Relaxed structures from a DFT study of the reaction SiH4(g) → SiH3* + H* (dissociative adsorption; SiH3 goes to the Ga adatom and H to the N rest atom) at an adatom and the nearest rest atom (bare Ga and bare N) on clean GaN(000-1)-2×2 with Ga adatoms

They can include metastable forms and reference structures, such as a clean host or a free molecule. Learned potentials proposed many of the starting structures, and made any amorphous part.

A slab (Ga51H22N51Si), relaxed in r2SCAN+rVV10 with the first 45 atoms held:
125
Lattice="11.0051 0 0 -5.5026 9.5307 0 0 0 27.5" pbc="T T F"
H 0.884 0.057 6
H 2.359 0.795 6
H 7.762 2.325 6
H 6.386 3.234 6
H 7.861 3.972 6
H 2.26 5.502 6
H 0.884 6.411 6
H 2.359 7.149 6
H -3.243 8.679 6
N 1.834 0 6.337
N 7.337 3.177 6.337
N 1.834 6.354 6.337
H 7.337 0 6.707
H -0.917 1.588 6.707
H 4.586 1.588 6.707
H 1.834 3.177 6.707
H -0.917 4.765 6.707
H 4.585 4.765 6.707
H -3.668 6.354 6.707
H -0.917 7.942 6.707
H 4.585 7.942 6.707
Ga 1.834 0 8.277
Ga 7.337 0 8.277
Ga -0.917 1.588 8.277
Ga 4.586 1.588 8.277
Ga 1.834 3.177 8.277
Ga 7.337 3.177 8.277
Ga -0.917 4.765 8.277
Ga 4.585 4.765 8.277
Ga -3.668 6.354 8.277
Ga 1.834 6.354 8.277
Ga -0.917 7.942 8.277
Ga 4.585 7.942 8.277
N 3.668 0 8.915
N 9.171 0 8.915
N 0.917 1.588 8.915
N 6.42 1.588 8.915
N -1.834 3.177 8.915
N 3.668 3.177 8.915
N 0.917 4.765 8.915
N 6.42 4.765 8.915
N -1.834 6.354 8.915
N 3.668 6.354 8.915
N -4.585 7.942 8.915
N 0.917 7.942 8.915
Ga 9.168 0.005 10.854
Ga 0.919 1.586 10.854
Ga 6.428 1.59 10.866
Ga 3.666 3.181 10.854
Ga 9.165 3.171 10.866
Ga 0.925 4.767 10.866
Ga 6.421 4.763 10.854
Ga 3.663 6.348 10.866
Ga -1.837 6.358 10.854
Ga -4.578 7.944 10.866
Ga 0.919 7.939 10.854
Ga -1.839 9.524 10.866
N 1.829 0.01 11.521
N -0.905 1.589 11.515
N 4.587 1.586 11.468
N 1.828 3.166 11.514
N 7.331 3.186 11.523
N -0.917 4.764 11.468
N 4.598 4.766 11.514
N 7.33 6.343 11.517
N 1.828 6.364 11.521
N -0.905 7.942 11.518
N 4.587 7.942 11.469
N 1.828 9.52 11.518
Ga 4.585 1.589 13.391
Ga -0.915 4.765 13.392
Ga 4.585 7.941 13.392
Ga 1.822 0.022 13.473
Ga -0.892 1.588 13.468
Ga 1.823 3.156 13.467
Ga 7.323 3.2 13.476
Ga 4.611 4.765 13.468
Ga 7.323 6.33 13.471
Ga 1.822 6.375 13.474
Ga -0.89 7.942 13.471
Ga 1.821 9.507 13.471
N 3.671 0.002 14.035
N 6.416 1.587 14.036
N -1.833 3.179 14.034
N 3.672 3.173 14.027
N 0.913 4.765 14.031
N -1.833 6.351 14.033
N 3.671 6.357 14.03
N 6.418 7.942 14.035
N 3.67 9.529 14.033
N 0.917 1.588 14.264
N 6.418 4.766 14.271
N 0.918 7.941 14.272
Ga 3.722 3.081 15.948
Ga 3.732 0.108 15.955
Ga 6.294 1.589 15.955
Ga -1.772 3.285 15.954
Ga 0.805 4.759 15.953
Ga -1.77 6.245 15.953
Ga 3.729 6.452 15.951
Ga 6.296 7.943 15.955
Ga 3.731 9.424 15.952
Ga 0.922 1.6 16.338
Ga 6.408 4.765 16.356
Ga 0.923 7.934 16.358
N -0.911 4.765 16.649
N 4.583 7.939 16.647
N 7.396 0.103 16.721
N 4.581 1.595 16.651
N 9.971 1.589 16.721
N 7.395 3.074 16.722
N 1.899 3.282 16.725
N 4.459 4.766 16.73
N 1.899 6.244 16.732
N -3.609 6.456 16.719
N -1.034 7.943 16.721
N -3.608 9.431 16.725
Ga 8.255 1.588 17.655
Ga 2.756 4.776 17.678
Ga -2.751 7.937 17.654
H 3.294 2.013 19.123
H 2.634 4.314 19.52
H 0.917 2.615 19.599
Si 2.344 2.842 19.892
H 2.617 2.827 21.352
